Relaxed surfaces of Cu4Te5Se (Pmmn)

Miller indices refer to the conventional cell with roughly a = 8.2 Å, b = 8.7 Å, c = 6.8 Å. A slab's termination, or an adsorbate's site, needn't be the most stable one. Unless it was free, the lattice is the bulk crystal's, which may come from another functional.

A (010) slab with H added as an adsorbate (8 Cu, 1 H, 2 Se and 10 Te atoms), relaxed in r2SCAN with the first 13 atoms held:
21
Lattice="6.7372 0 0 0 8.0848 0 0 0 22.8971" pbc="T T F"
Te 4.813 4.071 6.602
Te 4.813 8.056 6.602
Cu 5.862 2.021 7.812
Cu 2.687 4.044 8.002
Te 1.222 6.064 7.971
Cu 2.687 8.084 8.002
Se 1.499 2.021 8.131
Te 4.999 0.03 9.4
Te 4.999 4.012 9.4
Cu 0.187 2.021 10.227
Cu 6.55 6.064 10.171
Te 1.738 4.073 10.997
Te 1.738 8.054 10.997
Te 5.33 2.024 12.332
Se 5.273 6.063 12.287
Cu 3.994 4.15 12.534
Cu 3.998 7.978 12.549
Cu 0.914 6.058 12.581
H 6.506 2.036 13.53
Te 1.868 0.013 13.846
Te 1.865 4.009 13.842

A (010) slab with H added as an adsorbate (8 Cu, 1 H, 2 Se and 10 Te atoms), relaxed in r2SCAN with the first 13 atoms held:
21
Lattice="6.7372 0 0 0 8.0848 0 0 0 22.8971" pbc="T T F"
Te 4.813 4.071 6.602
Te 4.813 8.056 6.602
Cu 5.862 2.021 7.812
Cu 2.687 4.044 8.002
Te 1.222 6.064 7.971
Cu 2.687 8.084 8.002
Se 1.499 2.021 8.131
Te 4.999 0.03 9.4
Te 4.999 4.012 9.4
Cu 0.187 2.021 10.227
Cu 6.55 6.064 10.171
Te 1.738 4.073 10.997
Te 1.738 8.054 10.997
H 3.967 1.608 11.972
Se 5.271 6.139 12.293
Cu 4.046 0.029 12.459
Te 5.582 2.144 12.536
Cu 4.028 4.185 12.536
Cu 0.916 6.066 12.585
Te 1.892 0.033 13.822
Te 1.864 3.987 13.821

A (010) slab with H added as an adsorbate (8 Cu, 1 H, 2 Se and 10 Te atoms), relaxed in r2SCAN with the first 13 atoms held:
21
Lattice="6.7372 0 0 0 8.0848 0 0 0 22.8971" pbc="T T F"
Te 4.813 4.071 6.602
Te 4.813 8.056 6.602
Cu 5.862 2.021 7.812
Cu 2.687 4.044 8.002
Te 1.222 6.064 7.971
Cu 2.687 8.084 8.002
Se 1.499 2.021 8.131
Te 4.999 0.03 9.4
Te 4.999 4.012 9.4
Cu 0.187 2.021 10.227
Cu 6.55 6.064 10.171
Te 1.738 4.073 10.997
Te 1.738 8.054 10.997
Te 5.435 2.021 12.379
Cu 3.924 0.05 12.535
Cu 3.924 3.993 12.535
Cu 0.817 6.064 12.507
Se 5.104 6.064 12.833
Te 1.724 0.047 13.821
Te 1.724 3.996 13.821
H 5.153 6.064 14.308

A (010) slab with CO added as an adsorbate (1 C, 8 Cu, 1 O, 2 Se and 10 Te atoms), relaxed in r2SCAN with the first 13 atoms held:
22
Lattice="6.7372 0 0 0 8.0848 0 0 0 22.8971" pbc="T T F"
Te 4.813 4.071 6.602
Te 4.813 8.056 6.602
Cu 5.862 2.021 7.812
Cu 2.687 4.044 8.002
Te 1.222 6.064 7.971
Cu 2.687 8.084 8.002
Se 1.499 2.021 8.131
Te 4.999 0.03 9.4
Te 4.999 4.012 9.4
Cu 0.187 2.021 10.227
Cu 6.55 6.064 10.171
Te 1.738 4.073 10.997
Te 1.738 8.054 10.997
Se 5.38 6.067 12.304
Te 5.434 2.025 12.38
Cu 4.032 4.129 12.371
Cu 4.033 8.005 12.371
Te 1.852 0.013 13.754
Te 1.851 4.041 13.755
Cu 0.275 6.07 14.113
C 6.194 6.073 15.753
O 5.684 6.074 16.768

A (010) slab with CO added as an adsorbate (1 C, 8 Cu, 1 O, 2 Se and 10 Te atoms), relaxed in r2SCAN with the first 13 atoms held:
22
Lattice="6.7372 0 0 0 8.0848 0 0 0 22.8971" pbc="T T F"
Te 4.813 4.071 6.602
Te 4.813 8.056 6.602
Cu 5.862 2.021 7.812
Cu 2.687 4.044 8.002
Te 1.222 6.064 7.971
Cu 2.687 8.084 8.002
Se 1.499 2.021 8.131
Te 4.999 0.03 9.4
Te 4.999 4.012 9.4
Cu 0.187 2.021 10.227
Cu 6.55 6.064 10.171
Te 1.738 4.073 10.997
Te 1.738 8.054 10.997
Se 5.247 6.063 12.263
Cu 4.065 0.002 12.41
Te 5.526 2.022 12.433
Cu 4.062 4.041 12.411
Cu 0.889 6.064 12.583
Te 1.935 0.031 13.794
Te 1.929 4.007 13.792
O 5.644 1.832 16.528
C 0.017 2.014 16.575

A (010) slab (8 Cu, 2 Se and 10 Te atoms), relaxed in r2SCAN with the first 13 atoms held:
20
Lattice="6.7372 0 0 0 8.0848 0 0 0 22.8971" pbc="T T F"
Te 4.813 4.071 6.602
Te 4.813 8.056 6.602
Cu 5.862 2.021 7.812
Cu 2.687 4.044 8.002
Te 1.222 6.064 7.971
Cu 2.687 8.084 8.002
Se 1.499 2.021 8.131
Te 4.999 0.03 9.4
Te 4.999 4.012 9.4
Cu 0.187 2.021 10.227
Cu 6.55 6.064 10.171
Te 1.738 4.073 10.997
Te 1.738 8.054 10.997
Se 5.243 6.064 12.26
Cu 4.062 0.005 12.41
Te 5.529 2.022 12.436
Cu 4.062 4.039 12.409
Cu 0.884 6.064 12.582
Te 1.933 0.027 13.794
Te 1.934 4.017 13.794

A (010) slab with H added as an adsorbate (8 Cu, 1 H, 2 Se and 10 Te atoms), relaxed in HSE06+D4 with the first 13 atoms held:
21
Lattice="6.7372 0 0 0 8.0848 0 0 0 22.8971" pbc="T T F"
Te 4.813 4.071 6.602
Te 4.813 8.056 6.602
Cu 5.862 2.021 7.812
Cu 2.687 4.044 8.002
Te 1.222 6.064 7.971
Cu 2.687 8.084 8.002
Se 1.499 2.021 8.131
Te 4.999 0.03 9.4
Te 4.999 4.012 9.4
Cu 0.187 2.021 10.227
Cu 6.55 6.064 10.171
Te 1.738 4.073 10.997
Te 1.738 8.054 10.997
Se 5.265 6.065 12.223
Te 5.355 2.023 12.275
Cu 4.017 4.137 12.489
Cu 4.017 7.994 12.493
Cu 0.879 6.065 12.589
H 6.56 2.03 13.438
Te 1.844 0.062 13.761
Te 1.847 3.987 13.762

A (010) slab with CO added as an adsorbate (1 C, 8 Cu, 1 O, 2 Se and 10 Te atoms), relaxed in HSE06+D4 with the first 13 atoms held:
22
Lattice="6.7372 0 0 0 8.0848 0 0 0 22.8971" pbc="T T F"
Te 4.813 4.071 6.602
Te 4.813 8.056 6.602
Cu 5.862 2.021 7.812
Cu 2.687 4.044 8.002
Te 1.222 6.064 7.971
Cu 2.687 8.084 8.002
Se 1.499 2.021 8.131
Te 4.999 0.03 9.4
Te 4.999 4.012 9.4
Cu 0.187 2.021 10.227
Cu 6.55 6.064 10.171
Te 1.738 4.073 10.997
Te 1.738 8.054 10.997
Se 5.337 6.063 12.217
Cu 4.033 4.095 12.327
Cu 4.034 8.031 12.326
Te 5.476 2.021 12.351
Te 1.817 0.025 13.692
Te 1.816 4.017 13.692
Cu 0.233 6.063 14.016
C 6.004 6.069 15.616
O 5.329 6.073 16.519

A (100) slab with CO added as an adsorbate (1 C, 16 Cu, 1 O, 4 Se and 20 Te atoms), relaxed in r2SCAN with the first 22 atoms held:
42
Lattice="6.7372 0 0 0 8.8113 0 0 0 30.405" pbc="T T F"
Te 5.34 0.776 6.105
Te 5.34 3.63 6.105
Cu 3.753 2.203 7.488
Te 5.596 6.608 7.664
Se 1.486 2.203 7.941
Cu 0.151 0.12 8.034
Cu 0.151 4.286 8.034
Te 1.773 5.225 9.841
Cu 4.126 6.608 9.76
Te 1.773 7.992 9.841
Cu 2.856 2.203 9.898
Te 5.141 0.821 10.04
Te 5.141 3.585 10.04
Se 5.383 6.608 11.818
Cu 0.046 4.521 11.941
Cu 0.046 8.696 11.941
Te 1.469 2.203 12.023
Cu 3.929 6.608 13.694
Te 1.669 5.224 13.919
Te 1.669 7.993 13.919
Te 5.068 0.818 13.986
Te 5.068 3.587 13.986
Cu 2.797 2.202 14.222
Te 5.257 6.609 15.873
Cu 6.691 0.106 15.98
Cu 6.689 4.3 15.979
Se 1.338 2.203 16.096
Te 1.557 5.232 17.896
Te 1.556 7.985 17.898
Cu 3.813 6.609 17.958
Te 4.942 0.817 18.096
Te 4.944 3.589 18.098
Cu 2.596 2.201 18.156
Cu 6.596 4.569 19.894
Se 5.137 6.608 19.916
Cu 6.592 8.647 19.894
Te 1.108 2.2 20.234
Cu 3.591 6.611 21.7
Te 1.34 5.205 21.885
Te 1.338 8.015 21.886
C 4.357 6.611 23.374
O 4.816 6.606 24.411

A (100) slab with O added as an adsorbate (16 Cu, 1 O, 4 Se and 20 Te atoms), relaxed in r2SCAN with the first 22 atoms held:
41
Lattice="6.7372 0 0 0 8.8113 0 0 0 30.405" pbc="T T F"
Te 5.34 0.776 6.105
Te 5.34 3.63 6.105
Cu 3.753 2.203 7.488
Te 5.596 6.608 7.664
Se 1.486 2.203 7.941
Cu 0.151 0.12 8.034
Cu 0.151 4.286 8.034
Te 1.773 5.225 9.841
Cu 4.126 6.608 9.76
Te 1.773 7.992 9.841
Cu 2.856 2.203 9.898
Te 5.141 0.821 10.04
Te 5.141 3.585 10.04
Se 5.383 6.608 11.818
Cu 0.046 4.521 11.941
Cu 0.046 8.696 11.941
Te 1.469 2.203 12.023
Cu 3.929 6.608 13.694
Te 1.669 5.224 13.919
Te 1.669 7.993 13.919
Te 5.068 0.818 13.986
Te 5.068 3.587 13.986
Cu 2.81 2.203 14.204
Te 5.284 6.608 15.891
Cu 6.719 0.099 15.963
Cu 6.72 4.306 15.96
Se 1.373 2.201 16.093
Te 5.002 0.805 18.01
Te 5.004 3.596 18.007
Te 1.582 5.205 17.986
Cu 3.863 6.605 17.977
Te 1.583 8.004 17.99
Cu 2.634 2.212 18.073
O 2.146 2.203 19.892
Cu 6.397 4.577 19.963
Se 5.068 6.605 20.037
Cu 6.397 8.633 19.964
Cu 2.714 6.614 20.264
Te 0.482 2.2 20.803
Te 1.282 5.191 21.859
Te 1.278 8.02 21.867

A (100) slab with O added as an adsorbate (16 Cu, 1 O, 4 Se and 20 Te atoms), relaxed in r2SCAN with the first 22 atoms held:
41
Lattice="6.7372 0 0 0 8.8113 0 0 0 30.405" pbc="T T F"
Te 5.34 0.776 6.105
Te 5.34 3.63 6.105
Cu 3.753 2.203 7.488
Te 5.596 6.608 7.664
Se 1.486 2.203 7.941
Cu 0.151 0.12 8.034
Cu 0.151 4.286 8.034
Te 1.773 5.225 9.841
Cu 4.126 6.608 9.76
Te 1.773 7.992 9.841
Cu 2.856 2.203 9.898
Te 5.141 0.821 10.04
Te 5.141 3.585 10.04
Se 5.383 6.608 11.818
Cu 0.046 4.521 11.941
Cu 0.046 8.696 11.941
Te 1.469 2.203 12.023
Cu 3.929 6.608 13.694
Te 1.669 5.224 13.919
Te 1.669 7.993 13.919
Te 5.068 0.818 13.986
Te 5.068 3.587 13.986
Cu 2.817 2.183 14.21
Cu 6.701 4.318 15.948
Te 5.249 6.624 15.933
Cu 6.695 0.095 15.962
Se 1.346 2.19 16.067
Te 1.617 5.161 17.877
Te 1.646 7.989 17.886
Cu 2.751 1.992 17.99
Te 5.002 3.657 18.044
Te 5.127 0.88 18.105
Cu 3.916 6.627 18.135
Cu 6.575 4.714 19.831
Cu 6.608 8.43 19.811
Te 1.361 2.22 20.135
Se 5.107 6.634 20.205
Cu 2.786 6.892 20.534
O 2.54 3.437 21.236
Te 1.5 5.07 21.723
Te 1.546 8.762 21.743

A (100) slab with O added as an adsorbate (16 Cu, 1 O, 4 Se and 20 Te atoms), relaxed in r2SCAN with the first 22 atoms held:
41
Lattice="6.7372 0 0 0 8.8113 0 0 0 30.405" pbc="T T F"
Te 5.34 0.776 6.105
Te 5.34 3.63 6.105
Cu 3.753 2.203 7.488
Te 5.596 6.608 7.664
Se 1.486 2.203 7.941
Cu 0.151 0.12 8.034
Cu 0.151 4.286 8.034
Te 1.773 5.225 9.841
Cu 4.126 6.608 9.76
Te 1.773 7.992 9.841
Cu 2.856 2.203 9.898
Te 5.141 0.821 10.04
Te 5.141 3.585 10.04
Se 5.383 6.608 11.818
Cu 0.046 4.521 11.941
Cu 0.046 8.696 11.941
Te 1.469 2.203 12.023
Cu 3.929 6.608 13.694
Te 1.669 5.224 13.919
Te 1.669 7.993 13.919
Te 5.068 0.818 13.986
Te 5.068 3.587 13.986
Cu 2.783 2.203 14.247
Cu 6.705 0.082 15.947
Cu 6.705 4.323 15.947
Te 5.241 6.608 15.893
Se 1.326 2.203 16.152
Te 1.537 5.208 17.901
Te 1.537 8.008 17.901
Te 4.922 0.809 17.987
Te 4.922 3.597 17.987
Cu 3.815 6.608 18.022
Cu 2.656 2.203 18.135
Cu 6.37 0.102 19.977
Cu 6.37 4.304 19.977
Se 5.173 6.608 19.993
O 0.03 2.203 20.305
Te 1.943 2.203 20.646
Cu 2.936 6.608 20.582
Te 1.442 4.91 21.715
Te 1.442 8.307 21.715

A (100) slab with OH added as an adsorbate (16 Cu, 1 H, 1 O, 4 Se and 20 Te atoms), relaxed in r2SCAN with the first 22 atoms held:
42
Lattice="6.7372 0 0 0 8.8113 0 0 0 30.405" pbc="T T F"
Te 5.34 0.776 6.105
Te 5.34 3.63 6.105
Cu 3.753 2.203 7.488
Te 5.596 6.608 7.664
Se 1.486 2.203 7.941
Cu 0.151 0.12 8.034
Cu 0.151 4.286 8.034
Te 1.773 5.225 9.841
Cu 4.126 6.608 9.76
Te 1.773 7.992 9.841
Cu 2.856 2.203 9.898
Te 5.141 0.821 10.04
Te 5.141 3.585 10.04
Se 5.383 6.608 11.818
Cu 0.046 4.521 11.941
Cu 0.046 8.696 11.941
Te 1.469 2.203 12.023
Cu 3.929 6.608 13.694
Te 1.669 5.224 13.919
Te 1.669 7.993 13.919
Te 5.068 0.818 13.986
Te 5.068 3.587 13.986
Cu 2.806 2.182 14.214
Te 5.254 6.614 15.879
Cu 6.66 0.117 15.98
Cu 0.03 4.333 15.961
Se 1.351 2.198 16.082
Te 1.623 8.031 17.792
Te 4.979 3.627 17.925
Te 1.542 5.264 18.024
Cu 3.863 6.626 18.021
Cu 2.612 2.406 18.131
Te 4.994 0.878 18.163
Se 5.274 6.829 19.912
Cu 0.13 8.723 19.876
Cu 6.297 4.517 20.064
Te 1.165 2.336 20.261
Cu 3.438 5.916 21.129
O 4.535 4.38 21.228
H 4.038 3.554 21.266
Te 1.798 7.798 21.732
Te 1.199 5.125 22.037

A (100) slab with OH added as an adsorbate (16 Cu, 1 H, 1 O, 4 Se and 20 Te atoms), relaxed in r2SCAN with the first 22 atoms held:
42
Lattice="6.7372 0 0 0 8.8113 0 0 0 30.405" pbc="T T F"
Te 5.34 0.776 6.105
Te 5.34 3.63 6.105
Cu 3.753 2.203 7.488
Te 5.596 6.608 7.664
Se 1.486 2.203 7.941
Cu 0.151 0.12 8.034
Cu 0.151 4.286 8.034
Te 1.773 5.225 9.841
Cu 4.126 6.608 9.76
Te 1.773 7.992 9.841
Cu 2.856 2.203 9.898
Te 5.141 0.821 10.04
Te 5.141 3.585 10.04
Se 5.383 6.608 11.818
Cu 0.046 4.521 11.941
Cu 0.046 8.696 11.941
Te 1.469 2.203 12.023
Cu 3.929 6.608 13.694
Te 1.669 5.224 13.919
Te 1.669 7.993 13.919
Te 5.068 0.818 13.986
Te 5.068 3.587 13.986
Cu 2.807 2.201 14.214
Te 5.251 6.605 15.896
Cu 6.682 0.096 15.978
Cu 6.683 4.305 15.975
Se 1.326 2.202 16.07
Te 1.616 5.225 17.861
Te 1.621 7.986 17.864
Te 4.992 0.797 18.136
Cu 2.663 2.202 18.057
Te 4.988 3.597 18.143
Cu 3.901 6.594 18.071
Cu 6.71 4.602 19.947
Cu 6.711 8.609 19.948
Te 1.011 2.2 20.033
Se 5.305 6.606 19.997
Cu 3.122 6.601 20.663
H 3.136 2.208 21.314
O 2.223 2.193 21.629
Te 1.434 5.226 21.977
Te 1.436 7.982 21.977
